Relaxed crystal structures

Li29MgZnO(CN2)15(NH2) (P1), relaxed in r2SCAN+rVV10:
{"group": "P1", "cell": {"a": 10.288, "b": 10.317, "c": 11.495, "alpha": 117.03, "beta": 117.41, "gamma": 90.39}, "sites": [["Mg", "1a", 0.2396, 0.2424, 0.2488], ["Zn", "1a", 0.7723, 0.0081, 0.7571], ["O", "1a", 0.0836, 0.0883, 0.1857], ["N", "1a", 0.94, 0.9375, 0.8559], ["H", "1a", 0.9825, 0.9867, 0.9722], ["H", "1a", 1.0222, 0.9882, 0.8518], ["C", "1a", 0.2552, 0.2558, 0.0059], ["C", "1a", 0.5, 0.4996, 0.9998], ["C", "1a", 0.753, 0.7527, 0.0007], ["C", "1a", 0.7527, 0.247, -0.0001], ["C", "1a", 0.2491, 0.7485, -0.0007], ["C", "1a", 0.0009, 0.4984, 0.9992], ["C", "1a", 0.4993, 0.0003, 0.9983], ["C", "1a", 0.9954, 0.2496, 0.5033], ["C", "1a", 0.2504, 0.9962, 0.5028], ["C", "1a", 0.257, 0.5046, 0.504], ["C", "1a", 0.5035, 0.2562, 0.5031], ["C", "1a", 0.5061, 0.7562, 0.5021], ["C", "1a", 0.752, 0.4997, 0.4996], ["C", "1a", 0.7336, 0.0005, 0.4906], ["C", "1a", 0.003, 0.7379, 0.4921], ["N", "1a", 0.3148, 0.319, 0.1472], ["N", "1a", 0.5619, 0.566, 0.1396], ["N", "1a", 0.8145, 0.8182, 0.1401], ["N", "1a", 0.1982, 0.195, 0.869], ["N", "1a", 0.4384, 0.4332, 0.8601], ["N", "1a", 0.6907, 0.6864, 0.8605], ["N", "1a", 0.8141, 0.3142, 0.1385], ["N", "1a", 0.3111, 0.8172, 0.1395], ["N", "1a", 0.0674, 0.5657, 0.1395], ["N", "1a", 0.5618, 0.0691, 0.1384], ["N", "1a", 0.6891, 0.1797, 0.8586], ["N", "1a", 0.1878, 0.6801, 0.8597], ["N", "1a", 0.9341, 0.4311, 0.8591], ["N", "1a", 0.4369, 0.9315, 0.8586], ["N", "1a", 0.0735, 0.3187, 0.6438], ["N", "1a", 0.3221, 0.0725, 0.6435], ["N", "1a", 0.3288, 0.5713, 0.6435], ["N", "1a", 0.5709, 0.3253, 0.6427], ["N", "1a", 0.5801, 0.8292, 0.6434], ["N", "1a", 0.8237, 0.568, 0.6397], ["N", "1a", 0.7961, 0.0783, 0.6304], ["N", "1a", 0.0816, 0.8003, 0.6307], ["N", "1a", 0.9177, 0.1806, 0.3633], ["N", "1a", 0.1789, 0.9204, 0.3629], ["N", "1a", 0.1849, 0.4368, 0.3629], ["N", "1a", 0.4352, 0.1868, 0.3623], ["N", "1a", 0.4322, 0.683, 0.3625], ["N", "1a", 0.68, 0.4314, 0.359], ["N", "1a", 0.6721, 0.9256, 0.3514], ["N", "1a", 0.9235, 0.6738, 0.351], ["Li", "1a", 0.5003, 0.5012, 0.2534], ["Li", "1a", 0.7483, 0.7489, 0.2509], ["Li", "1a", 0.0023, 0.0054, 0.2567], ["Li", "1a", 0.2545, 0.2518, 0.7502], ["Li", "1a", 0.509, 0.5067, 0.7568], ["Li", "1a", 0.7696, 0.7548, 0.7573], ["Li", "1a", 0.0057, 0.7537, 0.7449], ["Li", "1a", 0.9978, 0.4986, 0.2501], ["Li", "1a", 0.4907, 0.9981, 0.2452], ["Li", "1a", 0.2467, 0.7499, 0.2508], ["Li", "1a", 0.7466, 0.2499, 0.2524], ["Li", "1a", 0.9898, 0.234, 0.2485], ["Li", "1a", 0.2266, 0.9876, 0.2409], ["Li", "1a", 0.2488, 0.5068, 0.2511], ["Li", "1a", 0.5045, 0.2508, 0.2503], ["Li", "1a", 0.4924, 0.746, 0.2429], ["Li", "1a", 0.746, 0.4986, 0.2482], ["Li", "1a", 0.7426, 0.996, 0.245], ["Li", "1a", 0.9943, 0.7457, 0.2473], ["Li", "1a", 0.7498, 0.2607, 0.75], ["Li", "1a", 0.258, 0.7489, 0.7513], ["Li", "1a", 0.005, 0.4986, 0.7504], ["Li", "1a", 0.4974, 0.002, 0.7491], ["Li", "1a", 1.0013, 0.238, 0.7482], ["Li", "1a", 0.238, 0.9981, 0.7464], ["Li", "1a", 0.2541, 0.4995, 0.7503], ["Li", "1a", 0.5008, 0.2514, 0.7488], ["Li", "1a", 0.5113, 0.756, 0.7539], ["Li", "1a", 0.7573, 0.5064, 0.7526]]}
